Relaxed crystal structures

CuPtMo2S6 (R-3m), relaxed in r2SCAN+rVV10:
{"group": "R-3m", "cell": {"a": 3.316, "c": 54.572}, "sites": [["Cu", "3a", 0, 0, 0], ["Pt", "3b", 0, 0, 0.5], ["Mo", "6c", 0, 0, 0.0586], ["S", "6c", 0, 0, 0.1416], ["S", "6c", 0, 0, 0.2474], ["S", "6c", 0, 0, 0.3039]]}

CuPtMo2S6 (P312), relaxed in r2SCAN+rVV10:
{"group": "P312", "cell": {"a": 6.329, "c": 30.712}, "sites": [["Cu", "6l", 0.6659, -0.0009, 0.02], ["Pt", "2g", 0, 0, 0.1065], ["Pt", "2h", "1/3", "2/3", 0.1044], ["Pt", "2i", "2/3", "1/3", 0.107], ["S", "6l", 0.3336, 0.0024, 0.0587], ["S", "6l", 0.6617, -0.0056, 0.1421], ["Mo", "1d", "1/3", "2/3", 0.5], ["Mo", "3k", 0.8333, 0.1667, 0.5], ["S", "2i", "2/3", "1/3", 0.4493], ["S", "6l", 0.1667, 0.8333, 0.4493], ["Mo", "2i", "2/3", "1/3", 0.2972], ["Mo", "6l", 0.1658, 0.8323, 0.2972], ["S", "2h", "1/3", "2/3", 0.2463], ["S", "6l", 0.8354, 0.1686, 0.2465], ["S", "2h", "1/3", "2/3", 0.3479], ["S", "6l", 0.8342, 0.1675, 0.348]]}

CuPtS2 (P-3m1), no spin, relaxed in r2SCAN+rVV10:
{"group": "P-3m1", "cell": {"a": 3.637, "c": 11.089}, "sites": [["Cu", "2d", "2/3", "1/3", 0.0564], ["Pt", "2c", 0, 0, 0.2963], ["S", "2d", "1/3", "2/3", 0.1617], ["S", "2d", "2/3", "1/3", 0.3971]]}

CuPtMo2S6 (P2/m), relaxed in r2SCAN+rVV10:
{"group": "P2/m", "cell": {"a": 5.444, "b": 6.321, "c": 42.71, "beta": 90.25}, "sites": [["Pt", "2m", 0.252, 0, 0.0252], ["Pt", "2m", 0.7646, 0, 0.0752], ["Pt", "2n", 0.7508, 0.5, 0.0255], ["Pt", "2n", 0.2377, 0.5, 0.0757], ["S", "2i", 0, 0.25, 0], ["S", "4o", 0.5011, 0.2507, 0.0507], ["S", "4o", 0.0093, 0.2444, 0.1001], ["Cu", "4o", 0.3013, 0.1888, 0.1357], ["Cu", "4o", 0.7799, 0.2252, 0.1428], ["S", "2m", 0.5396, 0, 0.1675], ["S", "2n", 0.2743, 0.5, 0.1632], ["S", "2n", 0.9043, 0.5, 0.1726], ["S", "2m", 0.6596, 0, 0.2448], ["S", "2n", 0.6571, 0.5, 0.2446], ["S", "4o", 0.1583, 0.2495, 0.2444], ["Mo", "2m", 0.3263, 0, 0.2811], ["Mo", "2n", 0.3254, 0.5, 0.2811], ["Mo", "4o", 0.8261, 0.2501, 0.2812], ["S", "2m", 0.661, 0, 0.3178], ["S", "2n", 0.6603, 0.5, 0.3177], ["S", "4o", 0.161, 0.25, 0.3177], ["S", "2m", 0.3291, 0, 0.3905], ["S", "2n", 0.3291, 0.5, 0.3905], ["S", "4o", 0.8291, 0.25, 0.3905], ["Mo", "2m", 0.664, 0, 0.4271], ["Mo", "2n", 0.664, 0.5, 0.4271], ["Mo", "4o", 0.164, 0.25, 0.4271], ["S", "2m", 0.3316, 0, 0.4636], ["S", "2n", 0.3316, 0.5, 0.4636], ["S", "4o", 0.8316, 0.25, 0.4636]]}

CuPtMo2S6 (C2), relaxed in r2SCAN+rVV10:
{"group": "C2", "cell": {"a": 6.32, "b": 10.928, "c": 34.596, "beta": 95.41}, "sites": [["S", "4c", 0.0124, 0, 0.0343], ["S", "2a", 0, 0.319, 0], ["S", "2a", 0, 0.684, 0], ["Cu", "4c", 0.3394, 0.3169, 0.0405], ["Cu", "4c", 0.3385, 0.684, 0.0398], ["Cu", "4c", 0.3142, 0.0013, 0.0043], ["S", "4c", 0.2989, 0.3274, 0.1031], ["S", "4c", 0.2986, 0.6707, 0.1027], ["Pt", "4c", 0.842, -0.0012, 0.1443], ["Pt", "4c", 0.5884, 0.2685, 0.1454], ["Pt", "4c", 0.5601, 0.7575, 0.1458], ["S", "4c", 0.3435, 0.336, 0.1874], ["S", "4c", 0.3401, 0.6645, 0.1871], ["S", "4c", 0.383, -0.0015, 0.2737], ["S", "4c", 0.3832, 0.4988, 0.2741], ["S", "4c", 0.6338, 0.2483, 0.2741], ["S", "4c", 0.6327, 0.7483, 0.274], ["Mo", "4c", 0.4066, 0.1652, 0.3192], ["Mo", "4c", 0.4067, 0.6653, 0.3194], ["Mo", "4c", 0.6565, 0.4152, 0.3192], ["Mo", "4c", 0.6566, 0.9152, 0.3192], ["S", "4c", 0.4299, -0.0015, 0.3645], ["S", "4c", 0.43, 0.4983, 0.3646], ["S", "4c", 0.6797, 0.2486, 0.3646], ["S", "4c", 0.6804, 0.7486, 0.3646], ["S", "4c", 0.4766, 0.1653, 0.4547], ["S", "4c", 0.4766, 0.6653, 0.4547], ["S", "4c", 0.7266, 0.4153, 0.4547], ["S", "4c", 0.7266, 0.9153, 0.4547], ["Mo", "2b", 0, -0.0014, 0.5], ["Mo", "2b", 0, 0.4986, 0.5], ["Mo", "4c", 0.25, 0.2486, 0.5]]}

CuPtMo2S6 (P3m1), relaxed in r2SCAN+rVV10:
{"group": "P3m1", "cell": {"a": 6.903, "c": 16.821}, "sites": [["Pt", "1a", 0, 0, 0.875], ["Pt", "3d", 0.8334, 0.1666, 0.0527], ["S", "1a", 0, 0, 0.1287], ["S", "3d", 0.1536, 0.8464, 0.9688], ["Mo", "1c", "2/3", "1/3", 0.2432], ["Mo", "3d", 0.5255, 0.4745, 0.3754], ["S", "1c", "2/3", "1/3", 0.4724], ["S", "3d", 0.8469, 0.1531, 0.2985], ["Mo", "1b", "1/3", "2/3", 0.5656], ["Mo", "3d", 0.1939, 0.8061, 0.7022], ["S", "1b", "1/3", "2/3", 0.8007], ["S", "3d", 0.5117, 0.4883, 0.6239], ["Cu", "1a", 0, 0, 0.5033], ["Cu", "1c", "2/3", "1/3", 0.8434], ["Cu", "1b", "1/3", "2/3", 0.1697], ["Cu", "1b", "1/3", "2/3", 0.9344], ["S", "1a", 0, 0, 0.6371], ["S", "3d", 0.1788, 0.8212, 0.4611], ["S", "1c", "2/3", "1/3", 0.976], ["S", "3d", 0.8425, 0.1575, 0.7884], ["S", "1b", "1/3", "2/3", 0.3053], ["S", "3d", 0.5135, 0.4865, 0.1363]]}

CuPtMo2S6 (P-3m1), relaxed in r2SCAN+rVV10:
{"group": "P-3m1", "cell": {"a": 6.904, "c": 16.85}, "sites": [["Pt", "3e", 0.5, 0, 0], ["Pt", "1b", 0, 0, 0.5], ["S", "2d", "2/3", "1/3", 0.0751], ["S", "6i", 0.1803, 0.8197, 0.0838], ["Cu", "2c", 0, 0, 0.1165], ["Mo", "2d", "1/3", "2/3", 0.1899], ["S", "6i", 0.514, 0.486, 0.245], ["S", "2c", 0, 0, 0.2524], ["Mo", "6i", 0.1921, 0.8079, 0.3213], ["S", "2d", "1/3", "2/3", 0.4186], ["S", "6i", 0.8459, 0.1541, 0.4077], ["Cu", "2d", "2/3", "1/3", 0.4509]]}

CuPtMo2S6 (Pnma), relaxed in r2SCAN+rVV10:
{"group": "Pnma", "cell": {"a": 20.53, "b": 6.935, "c": 9.763}, "sites": [["Mo", "4c", 0.2644, 0.75, 0.7418], ["Mo", "4c", 0.3962, 0.75, 0.7653], ["Mo", "8d", 0.3312, 0.9643, 0.9582], ["Pt", "4c", 0.0826, 0.75, 0.7319], ["Pt", "4a", 0, 0, 0], ["S", "4c", 0.0781, 0.75, 0.9763], ["S", "4c", 0.2436, 0.75, 0.9775], ["S", "4c", 0.4165, 0.75, 0.0044], ["S", "8d", 0.3307, 0.0244, 0.7211], ["S", "4c", 0.0932, 0.75, 0.4881], ["S", "4c", 0.2481, 0.75, 0.4848], ["S", "4c", 0.4198, 0.75, 0.5062], ["S", "8d", 0.3315, 0.0164, 0.2173], ["S", "8d", -0.0055, 0.9762, 0.7562], ["Cu", "4c", 0.3396, 0.75, 0.3511], ["Cu", "4c", 0.0021, 0.75, 0.3608]]}

CuPtMo2S6 (C2/m), relaxed in r2SCAN+rVV10:
{"group": "C2/m", "cell": {"a": 22.855, "b": 6.919, "c": 19.426, "beta": 115.05}, "sites": [["Mo", "4i", 0.5094, 0, 0.2663], ["Mo", "4i", 0.6471, 0, 0.3303], ["Mo", "8j", 0.5817, 0.2126, 0.4003], ["Mo", "4i", 0.1815, 0, 0.0996], ["Mo", "4i", 0.3142, 0, 0.1695], ["Mo", "8j", 0.2434, 0.2174, 0.2336], ["Pt", "8j", 0.9126, 0.2499, 0.0845], ["Pt", "2a", 0, 0, 0], ["Pt", "4i", 0.1721, 0, 0.5834], ["Pt", "2c", 0, 0, 0.5], ["S", "4i", 0.6694, 0, 0.4598], ["S", "4i", 0.4956, 0, 0.3788], ["S", "8j", 0.5774, 0.2665, 0.2794], ["S", "4i", 0.3283, 0, 0.2967], ["S", "4i", 0.1571, 0, 0.206], ["S", "8j", 0.2483, 0.2731, 0.1171], ["S", "4i", 0.9908, 0, 0.1171], ["S", "4i", 0.8347, 0, 0.0375], ["S", "8j", 0.9143, 0.2302, 0.9625], ["S", "4i", 0.6653, 0, 0.9479], ["S", "4i", 0.5087, 0, 0.8711], ["S", "8j", 0.5879, 0.2266, 0.792], ["S", "4i", 0.3351, 0, 0.7925], ["S", "4i", 0.179, 0, 0.7111], ["S", "8j", 0.2581, 0.2296, 0.6367], ["S", "4i", 0.9953, 0, 0.6226], ["S", "4i", 0.8417, 0, 0.5482], ["S", "8j", 0.9142, 0.2286, 0.4692], ["Cu", "4i", 0.4262, 0, 0.9058], ["Cu", "4i", 0.0878, 0, 0.7292], ["Cu", "4i", 0.7533, 0, 0.5706], ["Cu", "4i", 0.4127, 0, 0.4075]]}

CuPtMo2S6 (C2221), relaxed in r2SCAN+rVV10:
{"group": "C222_1", "cell": {"a": 9.761, "b": 29.221, "c": 9.758}, "sites": [["Cu", "4a", 0.2203, 0, 0], ["Cu", "4b", 0, 0.2456, 0.25], ["Cu", "4b", 0, 0.5856, 0.25], ["Cu", "4b", 0, 0.9187, 0.25], ["Pt", "8c", 0.1274, 0.1273, 0.1181], ["Pt", "8c", 0.1336, 0.0424, 0.3745], ["Mo", "8c", 0.1026, 0.2833, 0.6374], ["Mo", "8c", 0.0996, 0.3789, 0.35], ["Mo", "8c", 0.0973, 0.4504, 0.1419], ["Mo", "8c", 0.1055, 0.2161, 0.8459], ["S", "8c", 0.1088, 0.0466, 0.1337], ["S", "8c", 0.1179, 0.1241, 0.3633], ["S", "8c", 0.1291, 0.2046, 0.6076], ["S", "8c", 0.1215, 0.4619, 0.8849], ["S", "8c", 0.1272, 0.3702, 0.6083], ["S", "8c", 0.1309, 0.2936, 0.3768], ["S", "8c", 0.1367, 0.3714, 0.1118], ["S", "8c", 0.1383, 0.4581, 0.377], ["S", "8c", 0.1354, 0.2956, 0.8731], ["S", "8c", 0.1377, 0.1299, 0.8725], ["S", "8c", 0.1396, 0.2082, 0.1065], ["S", "8c", 0.1447, 0.0394, 0.6177]]}
